Relaxed structures: Ti3Co2Ga3

Films of Ti3Co2Ga3 with (10-10) faces were cut to different thicknesses. Each has the bulk's composition, and bare surfaces. Indices refer to the conventional cell of the ordered crystal (P-62m). The in-plane lattice was held at the bulk's, and all atoms relaxed.

Ti3Co2Ga3 (P-62m), relaxed in r2SCAN+rVV10:
{"group": "P-62m", "cell": {"a": 6.622, "c": 2.956}, "sites": [["Co", "2d", "1/3", "2/3", 0.5], ["Ga", "3g", 0, 0.7656, 0.5], ["Ti", "3f", 0, 0.4195, 0]]}

The (10-10) surface of Ti3Co2Ga3 (P-62m), 5.7 Å film, relaxed in r2SCAN:
8
Lattice="6.6388 0 0 0 2.9667 0 0 0 17.7883" pbc="T T F"
Ti 4.875 0 6.676
Co 0.02 1.483 7.06
Ga 2.464 1.483 7.096
Ti 0.469 0 8.894
Ga 4.73 1.483 8.894
Co 0.02 1.483 10.729
Ga 2.464 1.483 10.692
Ti 4.875 0 11.112

The (10-10) surface of Ti3Co2Ga3 (P-62m), 5.7 Å film, relaxed in PBEsol:
8
Lattice="6.5952 0 0 0 2.9601 0 0 0 17.7883" pbc="T T F"
Ti 4.844 0 6.687
Co 0.008 1.48 7.066
Ga 2.454 1.48 7.203
Ti 0.464 0 8.894
Ga 4.712 1.48 8.894
Ga 2.454 1.48 10.585
Co 0.008 1.48 10.722
Ti 4.844 0 11.102

The (10-10) surface of Ti3Co2Ga3 (P-62m), 5.7 Å film, relaxed in r2SCAN+rVV10:
8
Lattice="6.622 0 0 0 2.9556 0 0 0 17.7883" pbc="T T F"
Ti 4.86 0 6.674
Co 0.017 1.478 7.058
Ga 2.459 1.478 7.131
Ti 0.47 0 8.894
Ga 4.722 1.478 8.894
Co 0.017 1.478 10.731
Ga 2.459 1.478 10.658
Ti 4.86 0 11.114

The (10-10) surface of Ti3Co2Ga3 (P-62m), 11.4 Å film, relaxed in r2SCAN:
16
Lattice="6.6388 0 0 0 2.9667 0 0 0 23.5" pbc="T T F"
Ti 4.982 0 6.65
Co 0.118 1.483 6.978
Ga 2.562 1.483 7.171
Ti 0.462 0 8.846
Ga 4.783 1.483 8.886
Ga 2.455 1.483 10.239
Co 6.568 1.483 10.768
Ti 4.625 0 11.264
Ti 1.305 0 12.236
Co 3.249 1.483 12.731
Ga 5.774 1.483 13.261
Ga 1.464 1.483 14.614
Ti 3.781 0 14.654
Ga 5.881 1.483 16.329
Co 3.437 1.483 16.522
Ti 1.663 0 16.85

The (10-10) surface of Ti3Co2Ga3 (P-62m), 11.4 Å film, relaxed in PBEsol:
16
Lattice="6.5952 0 0 0 2.9601 0 0 0 23.5" pbc="T T F"
Ti 4.944 0 6.683
Co 0.107 1.48 7.015
Ga 2.542 1.48 7.227
Ti 0.463 0 8.872
Ga 4.759 1.48 8.906
Ga 2.438 1.48 10.248
Co 6.531 1.48 10.778
Ti 4.596 0 11.262
Ti 1.299 0 12.238
Co 3.233 1.48 12.722
Ga 5.736 1.48 13.252
Ti 3.761 0 14.628
Ga 1.461 1.48 14.594
Ga 5.84 1.48 16.273
Co 3.404 1.48 16.485
Ti 1.647 0 16.817

The (10-10) surface of Ti3Co2Ga3 (P-62m), 11.4 Å film, relaxed in r2SCAN+rVV10:
16
Lattice="6.622 0 0 0 2.9556 0 0 0 23.5" pbc="T T F"
Ti 4.962 0 6.657
Co 0.113 1.478 6.983
Ga 2.554 1.478 7.205
Ti 0.465 0 8.852
Ga 4.773 1.478 8.895
Ga 2.452 1.478 10.239
Co 6.554 1.478 10.772
Ti 4.615 0 11.266
Ti 1.304 0 12.234
Co 3.243 1.478 12.728
Ga 5.763 1.478 13.261
Ti 3.776 0 14.648
Ga 1.462 1.478 14.605
Ga 5.865 1.478 16.295
Co 3.424 1.478 16.517
Ti 1.651 0 16.843

The (10-10) surface of Ti3Co2Ga3 (P-62m), 17.1 Å film, relaxed in r2SCAN:
24
Lattice="6.6388 0 0 0 2.9667 0 0 0 29.2116" pbc="T T F"
Ti 5.005 0 6.629
Co 0.141 1.483 6.942
Ga 2.588 1.483 7.176
Ti 0.488 0 8.819
Ga 4.812 1.483 8.869
Ga 2.481 1.483 10.199
Co 6.594 1.483 10.743
Ti 4.654 0 11.255
Ti 1.338 0 12.204
Co 3.269 1.483 12.685
Ga 5.81 1.483 13.24
Ti 3.802 0 14.606
Ga 1.505 1.483 14.606
Ga 5.81 1.483 15.972
Co 3.269 1.483 16.526
Ti 1.338 0 17.007
Ti 4.654 0 17.957
Co 6.594 1.483 18.469
Ga 2.481 1.483 19.013
Ga 4.812 1.483 20.342
Ti 0.488 0 20.393
Ga 2.588 1.483 22.036
Co 0.141 1.483 22.269
Ti 5.005 0 22.583

The (10-10) surface of Ti3Co2Ga3 (P-62m), 17.1 Å film, relaxed in PBEsol:
24
Lattice="6.5952 0 0 0 2.9601 0 0 0 29.2116" pbc="T T F"
Ti 4.966 0 6.684
Co 0.127 1.48 7.004
Ga 2.566 1.48 7.245
Ti 0.489 0 8.868
Ga 4.788 1.48 8.909
Ga 2.464 1.48 10.229
Co 6.555 1.48 10.773
Ti 4.622 0 11.275
Ti 1.332 0 12.225
Co 3.251 1.48 12.698
Ga 5.772 1.48 13.246
Ti 3.781 0 14.606
Ga 1.499 1.48 14.606
Ga 5.772 1.48 15.965
Co 3.251 1.48 16.514
Ti 1.332 0 16.986
Ti 4.622 0 17.937
Co 6.555 1.48 18.438
Ga 2.464 1.48 18.983
Ti 0.489 0 20.344
Ga 4.788 1.48 20.302
Ga 2.566 1.48 21.967
Co 0.127 1.48 22.208
Ti 4.966 0 22.528

The (10-10) surface of Ti3Co2Ga3 (P-62m), 17.1 Å film, relaxed in r2SCAN+rVV10:
24
Lattice="6.622 0 0 0 2.9556 0 0 0 29.2116" pbc="T T F"
Ti 4.984 0 6.643
Co 0.136 1.478 6.956
Ga 2.579 1.478 7.213
Ti 0.49 0 8.832
Ga 4.801 1.478 8.885
Ga 2.477 1.478 10.208
Co 6.579 1.478 10.755
Ti 4.644 0 11.263
Ti 1.334 0 12.21
Co 3.262 1.478 12.691
Ga 5.798 1.478 13.246
Ti 3.797 0 14.606
Ga 1.501 1.478 14.606
Ga 5.798 1.478 15.966
Co 3.262 1.478 16.521
Ti 1.334 0 17.001
Ti 4.644 0 17.949
Co 6.579 1.478 18.457
Ga 2.477 1.478 19.004
Ga 4.801 1.478 20.327
Ti 0.49 0 20.379
Ga 2.579 1.478 21.998
Co 0.136 1.478 22.256
Ti 4.984 0 22.568

The (10-10) surface of Ti3Co2Ga3 (P-62m), 22.8 Å film, relaxed in r2SCAN:
32
Lattice="6.6388 0 0 0 2.9667 0 0 0 34.9233" pbc="T T F"
Ti 5.02 0 6.609
Co 0.158 1.483 6.92
Ga 2.604 1.483 7.157
Ti 0.501 0 8.797
Ga 4.826 1.483 8.849
Ga 2.497 1.483 10.176
Co 6.608 1.483 10.723
Ti 4.667 0 11.234
Ti 1.354 0 12.178
Co 3.282 1.483 12.666
Ga 5.822 1.483 13.218
Ti 3.813 0 14.586
Ga 1.516 1.483 14.586
Ga 5.818 1.483 15.937
Co 3.277 1.483 16.502
Ti 1.348 0 16.996
Ti 4.668 0 17.927
Co 6.596 1.483 18.422
Ga 2.499 1.483 18.986
Ti 0.493 0 20.338
Ga 4.836 1.483 20.337
Ga 2.502 1.483 21.705
Co 6.601 1.483 22.258
Ti 4.673 0 22.746
Ti 1.348 0 23.689
Co 3.289 1.483 24.201
Ga 5.816 1.483 24.748
Ti 3.82 0 26.127
Ga 1.506 1.483 26.074
Ga 5.924 1.483 27.766
Co 3.477 1.483 28.003
Ti 1.701 0 28.314

The (10-10) surface of Ti3Co2Ga3 (P-62m), 22.8 Å film, relaxed in PBEsol:
32
Lattice="6.5952 0 0 0 2.9601 0 0 0 34.9233" pbc="T T F"
Ti 4.98 0 6.684
Co 0.143 1.48 7.001
Ga 2.581 1.48 7.245
Ti 0.501 0 8.866
Ga 4.801 1.48 8.909
Ga 2.478 1.48 10.226
Co 6.568 1.48 10.774
Ti 4.634 0 11.273
Ti 1.347 0 12.22
Co 3.263 1.48 12.698
Ga 5.783 1.48 13.244
Ti 3.792 0 14.607
Ga 1.511 1.48 14.606
Ga 5.781 1.48 15.95
Co 3.258 1.48 16.508
Ti 1.341 0 16.998
Ti 4.638 0 17.926
Co 6.555 1.48 18.415
Ga 2.483 1.48 18.973
Ti 0.495 0 20.316
Ga 4.809 1.48 20.317
Ga 2.485 1.48 21.679
Co 6.56 1.48 22.225
Ti 4.645 0 22.704
Ti 1.336 0 23.65
Co 3.27 1.48 24.15
Ga 5.776 1.48 24.698
Ga 1.503 1.48 26.014
Ti 3.799 0 26.057
Ga 5.878 1.48 27.678
Co 3.441 1.48 27.922
Ti 1.682 0 28.239

The (10-10) surface of Ti3Co2Ga3 (P-62m), 22.8 Å film, relaxed in r2SCAN+rVV10:
32
Lattice="6.622 0 0 0 2.9556 0 0 0 34.9233" pbc="T T F"
Ti 4.998 0 6.63
Co 0.151 1.478 6.941
Ga 2.594 1.478 7.201
Ti 0.503 0 8.817
Ga 4.815 1.478 8.872
Ga 2.492 1.478 10.192
Co 6.593 1.478 10.741
Ti 4.657 0 11.249
Ti 1.35 0 12.192
Co 3.275 1.478 12.678
Ga 5.809 1.478 13.231
Ti 3.807 0 14.592
Ga 1.512 1.478 14.593
Ga 5.806 1.478 15.94
Co 3.27 1.478 16.504
Ti 1.345 0 16.995
Ti 4.656 0 17.928
Co 6.581 1.478 18.419
Ga 2.495 1.478 18.984
Ti 0.496 0 20.331
Ga 4.823 1.478 20.33
Ga 2.498 1.478 21.692
Co 6.586 1.478 22.245
Ti 4.661 0 22.731
Ti 1.346 0 23.674
Co 3.282 1.478 24.182
Ga 5.803 1.478 24.732
Ti 3.814 0 26.106
Ga 1.504 1.478 26.052
Ga 5.905 1.478 27.722
Co 3.462 1.478 27.982
Ti 1.687 0 28.293
